Relaxed structures: C2/m TaAs2(20-1) on I4/mmm Pt2Si(112)

2 cells of TaAs2(20-1) on 2 of Pt2Si(112), with [010] along [1-31]; the film is strained by +2.6% and −4.5% in the plane and +0.8% along its normal. The learned potential PET-MAD placed the film on the substrate, for up to three pairs of terminations. DFT then relaxed up to 6 Å on each side of the interface, with the rest of the substrate held and the rest of the film rigid, and the same atoms of each slab alone.

The interface (24 As, 24 Pt, 12 Si and 12 Ta atoms), relaxed in r2SCAN+rVV10:
72
Lattice="4.0764 5.569 0 -4.0764 5.569 0 0 0 38.4" pbc="T T F"
Si -1.662 2.789 7.035
Si -1.663 8.358 7.035
Pt 0.376 1.43 7.148
Pt 0.376 6.999 7.148
Pt 0.377 4.143 7.151
Pt 0.377 9.712 7.151
Si -3.714 5.573 9.039
Si 0.363 5.572 9.039
Pt -1.672 4.186 9.109
Pt 2.404 4.186 9.109
Pt -1.672 6.956 9.106
Pt 2.404 6.956 9.106
Pt 0.334 1.393 11.099
Si -1.706 2.785 11.092
Pt 0.334 4.177 11.099
Pt 0.334 6.962 11.099
Si -1.706 8.354 11.092
Pt 0.334 9.746 11.099
Pt -1.695 4.171 13.098
Pt 2.364 4.169 13.109
Si -3.749 5.563 13.112
Si 0.335 5.561 13.104
Pt -1.719 6.95 13.096
Pt 2.372 6.956 13.11
Pt 0.342 1.375 15.121
Si -1.71 2.79 15.143
Pt 0.329 4.151 15.107
Pt 0.31 6.953 15.075
Si -1.702 8.319 15.135
Pt 0.348 9.73 15.075
Pt 2.388 4.16 17.08
Si 0.335 5.552 17.112
Pt 2.383 6.894 17.051
Pt -1.758 4.148 17.165
Si -3.732 5.527 17.202
Pt -1.643 6.961 17.179
As -0.215 4.451 19.311
As -3.097 6.745 19.327
As 1.834 7.272 19.372
As -1.113 9.508 19.453
Ta -2.672 4.238 20.117
Ta -0.649 6.992 20.129
Ta -0.515 2.512 21.211
Ta 1.512 5.316 21.259
As 1.977 2.751 21.84
As 4.008 5.54 21.84
As -1.024 5.109 22.054
As 1.024 7.905 22.052
As -0.713 2.699 23.948
As 1.333 5.48 23.965
As -3.692 5.072 24.163
As -1.654 7.856 24.163
Ta -1.184 5.297 24.778
Ta 0.854 8.082 24.778
Ta 0.918 3.582 25.898
Ta 2.956 6.366 25.898
As -2.695 6.582 26.513
As -0.656 9.366 26.513
As -1.587 3.392 26.727
As 0.451 6.176 26.727
As 0.755 3.763 28.59
As 2.793 6.548 28.59
As -2.228 6.11 28.817
As -0.19 8.894 28.817
Ta -1.761 3.58 29.461
Ta 0.278 6.365 29.461
Ta 0.381 1.848 30.514
Ta 2.419 4.633 30.514
As -3.258 4.928 31.247
As -1.22 7.712 31.247
As -0.057 4.41 31.398
As 1.981 7.195 31.398

The strained slab of C2/m TaAs2(20-1) alone (24 As and 12 Ta atoms), relaxed in r2SCAN+rVV10:
36
Lattice="4.0764 5.569 0 -4.0764 5.569 0 0 0 25.6" pbc="T T F"
As -0.134 4.364 6.761
As -3.108 6.656 6.809
As 1.903 7.148 6.761
As -1.069 9.441 6.809
Ta -2.659 4.168 7.589
Ta -0.621 6.953 7.589
Ta -0.517 2.461 8.694
Ta 1.521 5.245 8.694
As -2.088 8.263 9.276
As -0.05 11.047 9.276
As -1.004 5.054 9.507
As 1.034 7.838 9.507
As -0.707 2.658 11.414
As 1.331 5.443 11.414
As -1.648 7.816 11.629
As 0.39 10.601 11.629
Ta -1.179 5.257 12.243
Ta 0.859 8.041 12.243
Ta 0.924 3.542 13.364
Ta 2.962 6.326 13.364
As -2.689 6.542 13.979
As -0.651 9.326 13.979
As -1.581 3.352 14.193
As 0.457 6.136 14.193
As 0.761 3.723 16.056
As 2.799 6.508 16.056
As -2.222 6.07 16.283
As -0.184 8.854 16.283
Ta -1.755 3.54 16.927
Ta 0.283 6.325 16.927
Ta 0.386 1.808 17.98
Ta 2.424 4.592 17.98
As -3.253 4.888 18.713
As -1.215 7.672 18.713
As -0.051 4.37 18.864
As 1.987 7.154 18.864
